Relaxed crystal structures

CaIrO3 (R-3), relaxed in r2SCAN:
{"group": "R-3", "cell": {"a": 5.456, "c": 14.701}, "sites": [["Ca", "6c", 0, 0, 0.3634], ["Ir", "6c", 0, 0, 0.1614], ["O", "18f", 0.3193, 0.0367, 0.2396]]}

CaIrO3 (R-3), no spin, relaxed in r2SCAN:
{"group": "R-3", "cell": {"a": 5.46, "c": 14.623}, "sites": [["Ca", "6c", 0, 0, 0.1357], ["Ir", "6c", 0, 0, 0.3387], ["O", "18f", 0.0142, 0.3859, 0.9267]]}

CaIrO3 (Pnma), relaxed in r2SCAN:
{"group": "Pnma", "cell": {"a": 6.587, "b": 3.197, "c": 10.959}, "sites": [["Ca", "4c", 0.4268, 0.25, 0.8186], ["Ir", "4c", 0.1769, 0.25, 0.0517], ["O", "4c", 0.3078, 0.25, 0.2119], ["O", "4c", 0.17, 0.25, 0.4912], ["O", "4c", -0.0016, 0.25, 0.8968]]}

CaIrO3 (P21/m), relaxed in r2SCAN:
{"group": "P2_1/m", "cell": {"a": 8.809, "b": 7.509, "c": 5.178, "beta": 95.98}, "sites": [["Ca", "2e", 0.2284, 0.25, 0.4151], ["Ca", "2e", 0.8905, 0.25, 0.5396], ["Ca", "2e", 0.5544, 0.25, 0.0372], ["Ir", "4f", 0.172, 0.0036, 0.9525], ["Ir", "2d", 0.5, 0, 0.5], ["O", "4f", 0.0354, 0.0456, 0.2394], ["O", "4f", 0.3772, 0.0535, 0.1582], ["O", "4f", 0.2936, 0.9493, 0.6417], ["O", "2e", 0.1411, 0.25, 0.8203], ["O", "2e", 0.8019, 0.25, 0.9303], ["O", "2e", 0.4702, 0.25, 0.6121]]}

CaIrO3 (Pbam), relaxed in r2SCAN:
{"group": "Pbam", "cell": {"a": 6.332, "b": 11.703, "c": 3.121}, "sites": [["Ca", "4h", 0.2673, 0.2384, 0.5], ["Ir", "2a", 0, 0, 0], ["Ir", "2d", 0, 0.5, 0.5], ["O", "4g", 0.0045, 0.1726, 0], ["O", "4g", 0.4914, 0.1107, 0], ["O", "4h", 0.193, 0.9981, 0.5]]}

SrIrO3 (Cmmm), relaxed in r2SCAN:
{"group": "Cmmm", "cell": {"a": 6.52, "b": 11.835, "c": 3.182}, "sites": [["Sr", "4e", 0.25, 0.25, 0], ["Ir", "2a", 0, 0, 0], ["Ir", "2c", 0.5, 0, 0.5], ["O", "4g", 0.3076, 0, 0], ["O", "4j", 0, 0.1096, 0.5], ["O", "4j", 0, 0.3343, 0.5]]}

CaIrO3 (P21/c), no spin, relaxed in r2SCAN:
{"group": "P2_1/c", "cell": {"a": 3.214, "b": 11.024, "c": 6.422, "beta": 93.26}, "sites": [["Ca", "4e", 0.2844, 0.8252, 0.4248], ["Ir", "4e", 0.199, 0.0532, 0.1549], ["O", "4e", 0.2005, 0.2082, 0.2978], ["O", "4e", 0.2899, 0.5022, 0.1722], ["O", "4e", 0.3119, 0.8895, 0.0169]]}

CaIrO3 (P21/c), relaxed in r2SCAN:
{"group": "P2_1/c", "cell": {"a": 3.214, "b": 11.023, "c": 6.423, "beta": 93.26}, "sites": [["Ca", "4e", 0.2845, 0.8252, 0.4248], ["Ir", "4e", 0.199, 0.0532, 0.1549], ["O", "4e", 0.2005, 0.2082, 0.2979], ["O", "4e", 0.29, 0.5021, 0.1722], ["O", "4e", 0.312, 0.8895, 0.0169]]}
